Relaxed structures: P-62m TaN(10-10) on C2/m As2Te3(100)

8 cells of TaN(10-10) on 3 of As2Te3(100), with [1-219] along [001]; the film is strained by +2.0% and −1.8% in the plane and +0.1% along its normal. The learned potential PET-MAD placed the film on the substrate, for up to three pairs of terminations. DFT then relaxed up to 6 Å on each side of the interface, with the rest of the substrate held and the rest of the film rigid, and the same atoms of each slab alone.

The interface (48 As, 72 N, 72 Ta and 72 Te atoms), relaxed in r2SCAN+rVV10:
264
Lattice="0 10.0225 0 -12.0649 0 0 0 0 56" pbc="T T F"
Te -10.056 5.13 6.678
Te -6.034 5.13 6.678
Te -2.013 5.13 6.678
As -8.044 6.503 7.878
As -4.022 6.503 7.878
As -0.001 6.503 7.878
Te -8.052 1.828 8.092
Te -4.03 1.828 8.092
Te -0.009 1.828 8.092
As -10.063 3.485 9.218
As -6.042 3.485 9.218
As -2.02 3.485 9.218
Te -10.061 8.779 9.526
Te -6.039 8.779 9.526
Te -2.018 8.779 9.526
Te -8.046 5.363 10.242
Te -4.024 5.363 10.242
Te -0.003 5.363 10.242
As -8.053 0.605 10.553
As -4.031 0.605 10.553
As -0.009 0.605 10.553
Te -10.061 2.265 11.673
Te -6.039 2.265 11.673
Te -2.018 2.265 11.673
As -10.054 7.554 11.848
As -6.032 7.554 11.848
As -2.011 7.554 11.848
Te -8.043 8.959 13.056
Te -4.022 8.959 13.056
Te 0 8.959 13.056
Te -8.043 4.615 14.047
Te -4.022 4.615 14.047
Te 0 4.615 14.047
As -10.054 6.02 15.254
As -6.032 6.02 15.254
As -2.011 6.02 15.254
Te -10.054 1.298 15.43
Te -6.032 1.298 15.43
Te -2.011 1.298 15.43
As -8.043 2.949 16.539
As -4.022 2.949 16.539
As 0 2.949 16.539
Te -8.043 8.182 16.809
Te -4.022 8.182 16.809
Te 0 8.182 16.809
Te -10.054 4.8 17.596
Te -6.032 4.8 17.596
Te -2.011 4.8 17.596
As -10.054 0.011 17.866
As -6.032 0.011 17.866
As -2.011 0.011 17.866
Te -8.043 1.662 18.975
Te -4.022 1.662 18.975
Te 0 1.662 18.975
As -8.043 6.962 19.151
As -4.022 6.962 19.151
As 0 6.962 19.151
Te -10.054 8.367 20.358
Te -6.032 8.367 20.358
Te -2.011 8.367 20.358
Te -10.054 4.023 21.35
Te -6.032 4.023 21.35
Te -2.011 4.023 21.35
As -8.043 5.428 22.557
As -4.022 5.428 22.557
As 0 5.428 22.557
Te -8.043 0.706 22.733
Te -4.022 0.706 22.733
Te 0 0.706 22.733
As -10.054 2.357 23.842
As -6.032 2.357 23.842
As -2.011 2.357 23.842
Te -10.054 7.59 24.112
Te -6.032 7.59 24.112
Te -2.011 7.59 24.112
Te -8.043 4.208 24.899
Te -4.022 4.208 24.899
Te 0 4.208 24.899
As -8.043 9.442 25.169
As -4.022 9.442 25.169
As 0 9.442 25.169
Te -10.054 1.07 26.278
Te -6.032 1.07 26.278
Te -2.011 1.07 26.278
As -10.054 6.37 26.454
As -6.032 6.37 26.454
As -2.011 6.37 26.454
Te -8.043 7.775 27.661
Te -4.022 7.775 27.661
Te 0 7.775 27.661
Te -8.043 3.431 28.653
Te -4.022 3.431 28.653
Te 0 3.431 28.653
As -10.054 4.828 29.699
Te -9.962 0.101 29.936
Te -6.042 0.17 29.928
As -6.061 4.918 29.867
As -2.197 5.119 29.889
Te -1.988 0.126 29.961
As -11.803 1.803 30.95
As -4.124 1.758 30.852
As -7.917 1.853 31.17
Te -3.966 6.809 31.296
Te -12.03 7.144 31.732
Te -10.047 3.616 32.067
Te -1.968 3.75 32.138
Te -8.15 6.957 32.058
Te -6.076 3.65 32.166
As -10.035 8.852 32.284
As -1.749 8.998 32.367
As -6.374 8.826 32.74
Te -0.104 0.752 33.519
As -3.613 5.357 33.483
Te -7.932 0.677 33.656
As -10.299 4.941 35.047
Te -1.251 5.843 34.966
Te -3.648 1.452 35.108
Te -5.412 8.02 35.226
As -8.214 3.621 35.536
Te -10.762 8.607 35.602
N -9.072 7.49 36.816
N -7.644 0.067 36.944
N -0.047 2.5 36.859
N -4.638 5.033 36.879
N -10.669 5.052 36.906
N -6.184 2.499 36.969
N -3.105 7.576 37.004
N -1.6 9.969 36.981
Ta -5.65 0.542 37.084
Ta -4.315 3.08 37.132
Ta -11.811 0.562 37.18
Ta -10.184 3.068 37.201
Ta -8.671 5.533 37.209
Ta -2.769 5.636 37.214
Ta -1.122 8.029 37.151
Ta -7.246 8.178 37.185
Ta -1.034 3.027 38.527
Ta -8.597 0.54 38.597
Ta -2.584 0.496 38.592
N -10.386 1.473 38.614
N -4.358 1.478 38.589
Ta -7.128 3.033 38.604
N -2.842 3.97 38.579
Ta -11.623 5.525 38.586
Ta -5.6 5.528 38.576
N -7.361 6.524 38.625
N -1.324 6.487 38.636
Ta -10.11 8.016 38.566
Ta -4.082 8.051 38.624
N -5.85 9.033 38.615
N -8.915 4.016 38.665
N -11.883 8.967 38.657
Ta -11.613 0.496 40.116
Ta -5.577 0.513 40.108
Ta -10.12 3.013 40.132
Ta -4.069 3.009 40.098
Ta -8.601 5.531 40.141
Ta -2.561 5.508 40.116
Ta -7.082 8.03 40.118
Ta -1.054 8.017 40.129
N -0.194 2.529 40.337
N -7.713 0.027 40.37
N -1.687 0.021 40.368
N -6.211 2.532 40.367
N -10.742 5.041 40.373
N -4.705 5.037 40.355
N -3.187 7.536 40.388
N -9.229 7.55 40.358
N -9.977 1.269 41.346
N -3.941 1.276 41.341
N -2.437 3.775 41.34
N -5.446 8.793 41.346
N -8.468 3.781 41.355
N -6.955 6.289 41.351
N -0.925 6.279 41.353
N -11.479 8.791 41.355
Ta -7.847 1.763 41.605
Ta -1.816 1.76 41.599
Ta -6.335 4.266 41.598
Ta -0.313 4.262 41.602
Ta -10.864 6.772 41.61
Ta -4.828 6.769 41.604
Ta -9.351 9.277 41.604
Ta -3.325 9.278 41.609
N -8.121 0.23 43.104
N -2.089 0.23 43.104
Ta -10.868 1.772 43.103
Ta -4.835 1.772 43.103
N -6.613 2.736 43.104
N -0.581 2.736 43.104
Ta -9.36 4.277 43.103
Ta -3.327 4.277 43.103
N -11.137 5.241 43.104
N -5.105 5.241 43.104
Ta -7.852 6.783 43.103
Ta -1.819 6.783 43.103
N -9.629 7.747 43.104
N -3.597 7.747 43.104
Ta -6.344 9.289 43.103
Ta -0.311 9.289 43.103
Ta -7.856 1.764 44.613
Ta -1.823 1.764 44.613
Ta -6.347 4.27 44.613
Ta -0.315 4.27 44.613
Ta -10.872 6.776 44.613
Ta -4.839 6.776 44.613
Ta -9.364 9.281 44.613
Ta -3.331 9.281 44.613
N -9.986 1.28 44.856
N -3.954 1.28 44.856
N -8.478 3.786 44.856
N -2.446 3.786 44.856
N -6.97 6.292 44.856
N -0.938 6.292 44.856
N -11.494 8.797 44.856
N -5.462 8.797 44.856
N -7.733 0.036 45.879
N -1.7 0.036 45.879
N -6.225 2.542 45.879
N -0.192 2.542 45.879
N -10.749 5.048 45.879
N -4.716 5.048 45.879
N -9.241 7.553 45.879
N -3.208 7.553 45.879
Ta -11.624 0.516 46.087
Ta -5.592 0.516 46.087
Ta -10.116 3.022 46.087
Ta -4.084 3.022 46.087
Ta -8.608 5.527 46.087
Ta -2.575 5.527 46.087
Ta -7.1 8.033 46.087
Ta -1.067 8.033 46.087
N -10.388 1.487 47.591
N -4.356 1.487 47.591
N -8.88 3.993 47.591
N -2.848 3.993 47.591
N -7.372 6.498 47.591
N -1.34 6.498 47.591
N -11.896 9.004 47.591
N -5.864 9.004 47.591
Ta -8.615 0.522 47.669
Ta -2.582 0.522 47.669
Ta -7.107 3.027 47.669
Ta -1.074 3.027 47.669
Ta -11.631 5.533 47.669
Ta -5.598 5.533 47.669
Ta -10.123 8.039 47.669
Ta -4.09 8.039 47.669
Ta -11.82 0.608 48.951
Ta -5.788 0.608 48.951
Ta -10.312 3.114 48.951
Ta -4.28 3.114 48.951
Ta -8.804 5.619 48.951
Ta -2.771 5.619 48.951
Ta -7.296 8.125 48.951
Ta -1.263 8.125 48.951
N -7.652 0.027 49.341
N -1.62 0.027 49.341
N -6.144 2.533 49.341
N -0.112 2.533 49.341
N -10.668 5.038 49.341
N -4.636 5.038 49.341
N -9.16 7.544 49.341
N -3.128 7.544 49.341

The strained slab of P-62m TaN(10-10) alone (72 N and 72 Ta atoms), relaxed in r2SCAN+rVV10:
144
Lattice="0 10.0225 0 -12.0649 0 0 0 0 25.6" pbc="T T F"
N -7.396 0.042 6.473
N -1.364 0.042 6.473
N -11.92 2.547 6.473
N -5.888 2.547 6.473
N -10.412 5.053 6.473
N -4.38 5.053 6.473
N -8.904 7.558 6.473
N -2.872 7.558 6.473
Ta -11.68 0.692 6.983
Ta -5.648 0.692 6.983
Ta -10.172 3.198 6.983
Ta -4.139 3.197 6.983
Ta -8.664 5.703 6.983
Ta -2.631 5.703 6.983
Ta -7.155 8.209 6.983
Ta -1.123 8.209 6.983
Ta -8.489 0.603 8.192
Ta -2.457 0.603 8.192
Ta -6.981 3.108 8.192
Ta -0.949 3.108 8.192
Ta -11.506 5.614 8.192
Ta -5.473 5.614 8.192
Ta -9.998 8.12 8.192
Ta -3.965 8.12 8.192
N -10.25 1.577 8.385
N -4.218 1.577 8.385
N -8.742 4.083 8.385
N -2.709 4.083 8.385
N -7.234 6.588 8.385
N -1.201 6.588 8.385
N -11.758 9.094 8.385
N -5.726 9.094 8.385
Ta -11.518 0.621 9.839
Ta -5.486 0.621 9.839
Ta -10.01 3.127 9.839
Ta -3.977 3.127 9.839
Ta -8.502 5.633 9.839
Ta -2.469 5.633 9.839
Ta -6.994 8.138 9.839
Ta -0.961 8.138 9.839
N -7.658 0.151 10.022
N -1.626 0.151 10.022
N -6.15 2.656 10.022
N -0.118 2.656 10.022
N -10.675 5.162 10.022
N -4.642 5.162 10.022
N -9.167 7.668 10.022
N -3.134 7.668 10.022
N -9.882 1.385 11.058
N -3.85 1.385 11.058
N -8.374 3.89 11.058
N -2.341 3.89 11.058
N -6.866 6.396 11.058
N -0.833 6.396 11.058
N -11.39 8.901 11.058
N -5.358 8.901 11.058
Ta -7.761 1.871 11.299
Ta -1.728 1.871 11.299
Ta -6.253 4.377 11.299
Ta -0.22 4.377 11.299
Ta -10.777 6.883 11.299
Ta -4.745 6.883 11.299
Ta -9.269 9.388 11.299
Ta -3.237 9.388 11.299
N -8.033 0.341 12.804
N -2.001 0.341 12.804
Ta -10.78 1.883 12.803
Ta -4.748 1.883 12.803
N -6.525 2.847 12.804
N -0.493 2.847 12.804
Ta -9.272 4.389 12.803
Ta -3.239 4.389 12.803
N -11.05 5.352 12.804
N -5.017 5.352 12.804
Ta -7.764 6.894 12.803
Ta -1.731 6.894 12.803
N -9.541 7.858 12.804
N -3.509 7.858 12.804
Ta -6.256 9.4 12.803
Ta -0.223 9.4 12.803
Ta -7.768 1.876 14.313
Ta -1.735 1.876 14.313
Ta -6.26 4.381 14.313
Ta -0.227 4.381 14.313
Ta -10.784 6.887 14.313
Ta -4.752 6.887 14.313
Ta -9.276 9.393 14.313
Ta -3.243 9.393 14.313
N -9.898 1.392 14.556
N -3.866 1.392 14.556
N -8.39 3.897 14.556
N -2.358 3.897 14.556
N -6.882 6.403 14.556
N -0.85 6.403 14.556
N -11.406 8.909 14.556
N -5.374 8.909 14.556
N -7.645 0.148 15.579
N -1.612 0.148 15.579
N -6.137 2.653 15.579
N -0.104 2.653 15.579
N -10.661 5.159 15.579
N -4.629 5.159 15.579
N -9.153 7.665 15.579
N -3.12 7.665 15.579
Ta -11.536 0.627 15.787
Ta -5.504 0.627 15.787
Ta -10.028 3.133 15.787
Ta -3.996 3.133 15.787
Ta -8.52 5.639 15.787
Ta -2.488 5.639 15.787
Ta -7.012 8.144 15.787
Ta -0.979 8.144 15.787
N -10.3 1.599 17.291
N -4.268 1.599 17.291
N -8.792 4.104 17.291
N -2.76 4.104 17.291
N -7.284 6.61 17.291
N -1.252 6.61 17.291
N -11.809 9.116 17.291
N -5.776 9.116 17.291
Ta -8.527 0.633 17.369
Ta -2.494 0.633 17.369
Ta -7.019 3.139 17.369
Ta -0.986 3.139 17.369
Ta -11.543 5.644 17.369
Ta -5.511 5.644 17.369
Ta -10.035 8.15 17.369
Ta -4.002 8.15 17.369
Ta -11.732 0.719 18.651
Ta -5.7 0.719 18.651
Ta -10.224 3.225 18.651
Ta -4.192 3.225 18.651
Ta -8.716 5.731 18.651
Ta -2.684 5.731 18.651
Ta -7.208 8.236 18.651
Ta -1.175 8.236 18.651
N -7.564 0.139 19.041
N -1.532 0.139 19.041
N -6.056 2.644 19.041
N -0.024 2.644 19.041
N -10.581 5.15 19.041
N -4.548 5.15 19.041
N -9.072 7.655 19.041
N -3.04 7.655 19.041
